Relaxed surfaces of TiHfZr2Si6Se2 (Amm2)

Miller indices refer to the conventional cell with roughly a = 3.6 Å, b = 3.6 Å, c = 31.7 Å. A slab's termination, or an adsorbate's site, needn't be the most stable one. Unless it was free, the lattice is the bulk crystal's, which may come from another functional.

A (001) slab (1 Hf, 2 Se, 6 Si, 1 Ti and 2 Zr atoms), relaxed in r2SCAN with the first 4 atoms held:
12
Lattice="3.6011 0 0 0 3.5966 0 0 0 28.4919" pbc="T T F"
Ti 0 0 12.706
Si 1.801 1.798 13.268
Si 0 1.798 14.835
Hf 1.801 0 15.653
Se 0 0 7.42
Zr 1.801 1.798 8.57
Si 1.801 0 10.709
Si 0 1.798 10.707
Si 0 0 17.79
Si 1.801 1.798 17.783
Zr 0 1.798 19.933
Se 1.801 0 21.076
